Relaxed structures: BaBePH

In BaBePH, one Be atom in 9 was replaced by B, Cu or Ga. All runs used one cell of 36 atoms, in which the atoms and the lattice relaxed.

BaBePH (P3m1), relaxed in PBEsol:
{"group": "P3m1", "cell": {"a": 3.97, "c": 4.874}, "sites": [["Ba", "1a", 0, 0, 0.9954], ["Be", "1b", "1/3", "2/3", 0.5436], ["H", "1b", "1/3", "2/3", 0.8439], ["P", "1c", "2/3", "1/3", 0.4762]]}

BaBePH (P3m1), relaxed in r2SCAN+rVV10:
{"group": "P3m1", "cell": {"a": 4.008, "c": 4.947}, "sites": [["Ba", "1a", 0, 0, 0.9967], ["Be", "1b", "1/3", "2/3", 0.5477], ["H", "1b", "1/3", "2/3", 0.841], ["P", "1c", "2/3", "1/3", 0.4736]]}

B substituting for Be in BaBePH (P3m1), 1 in 9, relaxed in r2SCAN:
{"group": "R3m", "cell": {"a": 11.943, "c": 14.988}, "sites": [["B", "3a", 0, 0, 0.0415], ["Ba", "9b", 0.11, 0.2201, 0.2208], ["Ba", "9b", 0.1108, 0.5554, 0.5517], ["Ba", "9b", 0.1109, 0.2218, 0.5545], ["Be", "3a", 0, 0, 0.3742], ["Be", "3a", 0, 0, 0.7068], ["Be", "18c", 0.0054, 0.3351, 0.0388], ["H", "3a", 0, 0, 0.2785], ["H", "3a", 0, 0, 0.6104], ["H", "3a", 0, 0, 0.9582], ["H", "18c", 0.0005, 0.3346, 0.6094], ["P", "9b", 0.2096, 0.1048, 0.0636], ["P", "9b", 0.2218, 0.4437, 0.3983], ["P", "9b", 0.2222, 0.1111, 0.3991]]}

B substituting for Be in BaBePH (P3m1), 1 in 9, relaxed in PBEsol:
{"group": "R3m", "cell": {"a": 11.788, "c": 14.708}, "sites": [["B", "3a", 0, 0, 0.0423], ["Ba", "9b", 0.1102, 0.2205, 0.2218], ["Ba", "9b", 0.1108, 0.2217, 0.5544], ["Ba", "9b", 0.1111, 0.5555, 0.5521], ["Be", "3a", 0, 0, 0.3758], ["Be", "3a", 0, 0, 0.708], ["Be", "18c", 0.0042, 0.3338, 0.0404], ["H", "3a", 0, 0, 0.2778], ["H", "3a", 0, 0, 0.6089], ["H", "3a", 0, 0, 0.9563], ["H", "18c", 0.0004, 0.3324, 0.9417], ["P", "9b", 0.2096, 0.1048, 0.0635], ["P", "9b", 0.222, 0.4441, 0.3971], ["P", "9b", 0.2221, 0.4442, 0.0649]]}

B substituting for Be in BaBePH (P3m1), 1 in 9, relaxed in r2SCAN+rVV10:
{"group": "R3m", "cell": {"a": 11.902, "c": 14.917}, "sites": [["B", "3a", 0, 0, 0.0418], ["Ba", "9b", 0.11, 0.22, 0.2209], ["Ba", "9b", 0.1109, 0.2218, 0.5545], ["Ba", "9b", 0.1109, 0.5555, 0.5519], ["Be", "3a", 0, 0, 0.3745], ["Be", "3a", 0, 0, 0.7069], ["Be", "18c", 0.005, 0.3349, 0.039], ["H", "3a", 0, 0, 0.2784], ["H", "3a", 0, 0, 0.6101], ["H", "3a", 0, 0, 0.958], ["H", "18c", 0.0005, 0.3346, 0.6091], ["P", "9b", 0.21, 0.105, 0.0636], ["P", "9b", 0.2219, 0.4438, 0.3982], ["P", "9b", 0.2222, 0.1111, 0.399]]}

B substituting for Be in BaBePH (P3m1), 1 in 9, relaxed in HSE06:
{"group": "R3m", "cell": {"a": 11.887, "c": 14.924}, "sites": [["B", "3a", 0, 0, 0.0398], ["Ba", "9b", 0.1109, 0.2218, 0.2216], ["Ba", "9b", 0.111, 0.5555, 0.2211], ["Ba", "9b", 0.1111, 0.5555, 0.5513], ["Be", "3a", 0, 0, 0.3739], ["Be", "3a", 0, 0, 0.707], ["Be", "18c", 0.0059, 0.3348, 0.0392], ["H", "3a", 0, 0, 0.2773], ["H", "3a", 0, 0, 0.6099], ["H", "3a", 0, 0, 0.9558], ["H", "18c", 0.0008, 0.3322, 0.9427], ["P", "9b", 0.2073, 0.1036, 0.064], ["P", "9b", 0.2216, 0.4432, 0.3983], ["P", "9b", 0.2217, 0.1109, 0.3995]]}

Cu substituting for Be in BaBePH (P3m1), 1 in 9, spin-polarized, relaxed in r2SCAN:
{"group": "R3m", "cell": {"a": 12.117, "c": 14.908}, "sites": [["Ba", "9b", 0.1094, 0.5547, 0.5562], ["Ba", "9b", 0.1107, 0.2214, 0.556], ["Ba", "9b", 0.1108, 0.2216, 0.2225], ["Be", "3a", 0, 0, 0.3724], ["Be", "3a", 0, 0, 0.7063], ["Be", "18c", 0.0025, 0.3357, 0.3727], ["Cu", "3a", 0, 0, 0.0453], ["H", "3a", 0, 0, 0.2754], ["H", "3a", 0, 0, 0.6089], ["H", "3a", 0, 0, 0.9383], ["H", "18c", 0.0012, 0.3345, 0.2754], ["P", "9b", 0.2187, 0.4373, 0.7326], ["P", "9b", 0.2215, 0.1107, 0.7313], ["P", "9b", 0.222, 0.4441, 0.0641]]}

Cu substituting for Be in BaBePH (P3m1), 1 in 9, spin-polarized, relaxed in PBEsol:
{"group": "R3m", "cell": {"a": 11.969, "c": 14.599}, "sites": [["Ba", "9b", 0.2211, 0.4422, 0.7773], ["Ba", "9b", 0.2212, 0.1106, 0.4434], ["Ba", "9b", 0.2215, 0.1107, 0.7771], ["Be", "3a", 0, 0, 0.2916], ["Be", "3a", 0, 0, 0.626], ["Be", "18c", 0.0001, 0.3312, 0.2922], ["Cu", "3a", 0, 0, 0.953], ["H", "3a", 0, 0, 0.062], ["H", "3a", 0, 0, 0.392], ["H", "3a", 0, 0, 0.7258], ["H", "18c", 0.0013, 0.3346, 0.0592], ["P", "9b", 0.1045, 0.5522, 0.602], ["P", "9b", 0.1106, 0.5553, 0.2703], ["P", "9b", 0.1108, 0.2215, 0.2695]]}

Cu substituting for Be in BaBePH (P3m1), 1 in 9, spin-polarized, relaxed in r2SCAN+rVV10:
{"group": "R3m", "cell": {"a": 12.077, "c": 14.835}, "sites": [["Ba", "9b", 0.1094, 0.5547, 0.5563], ["Ba", "9b", 0.1107, 0.2214, 0.5561], ["Ba", "9b", 0.1108, 0.2215, 0.2225], ["Be", "3a", 0, 0, 0.3726], ["Be", "3a", 0, 0, 0.7067], ["Be", "18c", 0.0024, 0.3355, 0.3729], ["Cu", "3a", 0, 0, 0.0456], ["H", "3a", 0, 0, 0.2752], ["H", "3a", 0, 0, 0.6087], ["H", "3a", 0, 0, 0.9379], ["H", "18c", 0.0012, 0.3344, 0.2751], ["P", "9b", 0.2188, 0.4375, 0.7324], ["P", "9b", 0.2216, 0.1108, 0.7313], ["P", "9b", 0.222, 0.4441, 0.064]]}

Ga substituting for Be in BaBePH (P3m1), 1 in 9, relaxed in r2SCAN:
{"group": "R3m", "cell": {"a": 12.101, "c": 15.016}, "sites": [["Ba", "9b", 0.1093, 0.5546, 0.5527], ["Ba", "9b", 0.1105, 0.221, 0.5541], ["Ba", "9b", 0.1106, 0.2213, 0.2218], ["Be", "3a", 0, 0, 0.3738], ["Be", "3a", 0, 0, 0.7066], ["Be", "18c", 0.0014, 0.3373, 0.0388], ["Ga", "3a", 0, 0, 0.0512], ["H", "3a", 0, 0, 0.2779], ["H", "3a", 0, 0, 0.6106], ["H", "3a", 0, 0, 0.9392], ["H", "18c", 0.0001, 0.3341, 0.9423], ["P", "9b", 0.2168, 0.4336, 0.7321], ["P", "9b", 0.2219, 0.4437, 0.3994], ["P", "9b", 0.222, 0.4441, 0.0656]]}

Ga substituting for Be in BaBePH (P3m1), 1 in 9, relaxed in PBEsol:
{"group": "R3m", "cell": {"a": 11.955, "c": 14.718}, "sites": [["Ba", "9b", 0.1092, 0.5546, 0.5533], ["Ba", "9b", 0.1104, 0.2208, 0.5545], ["Ba", "9b", 0.1108, 0.2216, 0.2223], ["Be", "3a", 0, 0, 0.3752], ["Be", "3a", 0, 0, 0.7083], ["Be", "18c", 0.0013, 0.3372, 0.0403], ["Ga", "3a", 0, 0, 0.0519], ["H", "3a", 0, 0, 0.2764], ["H", "3a", 0, 0, 0.6095], ["H", "3a", 0, 0, 0.9369], ["H", "18c", 0.0007, 0.3335, 0.2744], ["P", "9b", 0.2163, 0.4325, 0.7316], ["P", "9b", 0.222, 0.444, 0.3988], ["P", "9b", 0.2221, 0.4441, 0.0649]]}

Ga substituting for Be in BaBePH (P3m1), 1 in 9, relaxed in r2SCAN+rVV10:
{"group": "R3m", "cell": {"a": 12.06, "c": 14.939}, "sites": [["Ba", "9b", 0.1093, 0.5547, 0.5529], ["Ba", "9b", 0.1105, 0.2209, 0.5542], ["Ba", "9b", 0.1107, 0.2213, 0.2218], ["Be", "3a", 0, 0, 0.374], ["Be", "3a", 0, 0, 0.707], ["Be", "18c", 0.0015, 0.3373, 0.039], ["Ga", "3a", 0, 0, 0.0513], ["H", "3a", 0, 0, 0.2775], ["H", "3a", 0, 0, 0.6104], ["H", "3a", 0, 0, 0.9388], ["H", "18c", 0.0001, 0.3341, 0.9421], ["P", "9b", 0.2168, 0.4336, 0.732], ["P", "9b", 0.2219, 0.4437, 0.3994], ["P", "9b", 0.2221, 0.4441, 0.0655]]}

Ga substituting for Be in BaBePH (P3m1), 1 in 9, relaxed in HSE06:
{"group": "R3m", "cell": {"a": 12.068, "c": 14.919}, "sites": [["Ba", "9b", 0.1097, 0.5548, 0.5538], ["Ba", "9b", 0.1102, 0.2205, 0.2221], ["Ba", "9b", 0.1105, 0.2211, 0.5545], ["Be", "3a", 0, 0, 0.3739], ["Be", "3a", 0, 0, 0.7067], ["Be", "18c", 0.0003, 0.3372, 0.0387], ["Ga", "3a", 0, 0, 0.054], ["H", "3a", 0, 0, 0.2773], ["H", "3a", 0, 0, 0.6099], ["H", "3a", 0, 0, 0.9399], ["H", "18c", 0.0002, 0.3347, 0.9414], ["P", "9b", 0.2153, 0.4306, 0.7314], ["P", "9b", 0.2219, 0.4439, 0.3996], ["P", "9b", 0.222, 0.4441, 0.0656]]}
